Relaxed structures: Cd0.875Mg0.125S0.625Te0.375/Hg0.4375Zn0.5625S0.25Te0.75 on GaSb(110)

Each layer is strained to the substrate's lattice, and an alloy is one quasirandom cell.

Bulk Hg0.4375Zn0.5625S0.25Te0.75, strained in its (110) plane (7 Hg, 4 S, 12 Te and 9 Zn atoms), relaxed in r2SCAN+rVV10:
32
Lattice="8.6394 0 0 0 12.218 0 0 0 8.6342" pbc="T T T"
Te 2.128 10.578 0.994
Hg 4.418 6.212 1.142
Hg 4.417 12.173 1.057
Hg 8.553 0.092 1.204
Te 6.649 4.491 1.168
Te 2.026 4.78 1.22
Te 6.519 10.377 1.166
Zn 8.565 6.319 1.286
Te 4.424 1.564 3.301
Hg 1.997 2.924 3.32
S 8.5 7.594 3.269
Zn 6.481 8.832 3.311
Hg 2.157 9.051 3.312
S 8.54 1.426 3.437
Zn 6.702 2.923 3.358
S 4.441 7.674 3.357
Zn 4.406 6.274 5.207
Zn 8.569 6.279 5.215
Te 6.508 4.657 5.344
Te 2.156 4.912 5.285
Te 6.615 10.53 5.328
Zn 0.092 12.123 5.266
S 1.968 10.641 5.43
Hg 4.205 11.958 5.419
Zn 2.047 9.245 7.337
Te 8.575 1.497 7.41
Te 4.288 7.77 7.399
Te 4.387 1.652 7.502
Zn 6.539 3.156 7.51
Hg 2.104 3.282 7.532
Te -0.001 7.596 7.544
Zn 6.535 9.125 7.517

A superlattice of the two layers (28 Cd, 14 Hg, 4 Mg, 28 S, 36 Te and 18 Zn atoms), relaxed in r2SCAN:
128
Lattice="8.6394 0 0 0 12.218 0 0 0 34.4208" pbc="T T T"
Te 6.499 4.599 1.02
Te 6.548 10.543 1.047
Te 2.119 10.563 0.996
Cd 4.343 12.214 1.04
Cd 0.127 6.241 1.092
Cd 4.186 6.22 1.113
S 2.137 4.707 1.245
Cd 0.013 0.181 1.261
Cd 6.466 8.778 3.217
Te 4.27 1.575 3.306
Cd 2.037 3.241 3.327
S 0.048 7.502 3.317
Cd 2.161 8.971 3.324
S 0.063 1.602 3.38
Cd 6.616 3.077 3.381
S 4.265 7.472 3.363
S 6.531 4.6 5.441
Cd 4.31 5.938 5.44
Cd 0.011 6.049 5.41
S 2.068 10.544 5.358
Te 6.546 10.581 5.36
Cd 4.141 11.982 5.433
Cd 0.162 0.064 5.452
S 2.11 4.593 5.503
Mg 6.676 3.045 7.32
Cd 2.144 8.967 7.365
S 0.062 1.663 7.5
Te 4.273 1.676 7.466
Mg 1.973 3.233 7.544
S 0.049 7.499 7.507
S 4.26 7.49 7.494
Cd 6.478 8.791 7.495
S 2.097 4.596 9.598
Te 6.509 4.566 9.646
Cd 4.355 12.169 9.63
Cd 0.01 0.235 9.666
Cd 4.163 6.11 9.667
Cd 0.124 6.21 9.714
Te 6.577 10.531 9.68
Te 2.099 10.555 9.676
Cd 2.023 3.213 11.739
Cd 6.46 8.742 11.835
Te 4.261 1.546 11.896
S 0.057 1.562 11.872
S 4.247 7.433 11.88
S 0.051 7.469 11.938
Cd 6.618 3.045 12.002
Cd 2.155 8.954 11.978
Cd 0.141 0.011 13.939
S 2.097 4.58 13.911
S 6.525 4.595 14.04
Cd 4.301 5.931 13.99
S 2.049 10.49 14.021
Te 6.527 10.542 13.97
Cd 4.119 11.933 14.014
Cd 0.001 6.04 14.063
Mg 1.942 3.098 15.839
Mg 6.699 3.068 15.927
S 0.018 1.595 15.995
Te 4.304 1.678 16.002
Cd 2.127 8.862 16.019
S 4.275 7.458 16.05
Cd 6.453 8.779 16.11
S 8.631 7.439 16.234
Te 1.977 4.726 18.103
Hg 4.423 0.014 18.213
Hg 8.578 0.159 18.24
Te 2.138 10.625 18.206
Te 6.705 4.535 18.327
Hg 4.387 6.068 18.347
Te 6.534 10.45 18.343
Zn 8.603 6.382 18.37
Hg 2.011 3.041 20.334
Te 4.424 1.638 20.439
S 8.519 7.633 20.372
S 4.44 7.705 20.439
S 8.558 1.488 20.502
Zn 6.714 2.977 20.499
Zn 6.494 8.881 20.459
Hg 2.162 9.109 20.525
Zn 4.403 6.33 22.317
Zn 8.574 6.323 22.325
Zn 0.087 12.199 22.347
Te 2.156 4.949 22.372
Te 6.507 4.712 22.478
Te 6.616 10.585 22.466
S 1.968 10.719 22.584
Hg 4.214 12.027 22.554
Te 8.572 1.552 24.515
Te 4.284 7.819 24.516
Zn 2.05 9.305 24.473
Te 4.383 1.715 24.63
Zn 6.538 3.211 24.637
Hg 2.095 3.345 24.649
Te 0.004 7.656 24.639
Zn 6.531 9.175 24.649
Hg 4.396 0.007 26.81
Te 2.117 10.631 26.757
Te 6.651 4.558 26.911
Hg 4.403 6.251 26.899
Te 6.509 10.439 26.919
Hg 8.547 0.151 26.956
Te 2.018 4.817 26.995
Zn 8.571 6.377 26.996
Te 4.429 1.649 29.031
S 8.509 7.65 28.976
Zn 6.706 2.995 29.103
S 4.443 7.713 29.123
Zn 6.484 8.887 29.061
Hg 2.181 9.101 29.076
S 8.546 1.503 29.181
Hg 2.006 3.016 29.166
Zn 8.587 6.33 30.903
Zn 0.095 0.001 31.019
Zn 4.404 6.328 30.991
Te 6.518 4.715 31.09
Te 6.611 10.612 31.057
S 1.985 10.752 31.14
Te 2.16 4.947 31.166
Hg 4.218 12.07 31.158
Zn 2.096 9.386 33.042
Te 0.044 7.745 33.139
Te 8.598 1.559 33.21
Zn 6.534 3.17 33.232
Te 4.275 7.828 33.179
Zn 6.527 9.203 33.246
Te 4.371 1.701 33.28
Hg 2.107 3.352 33.478
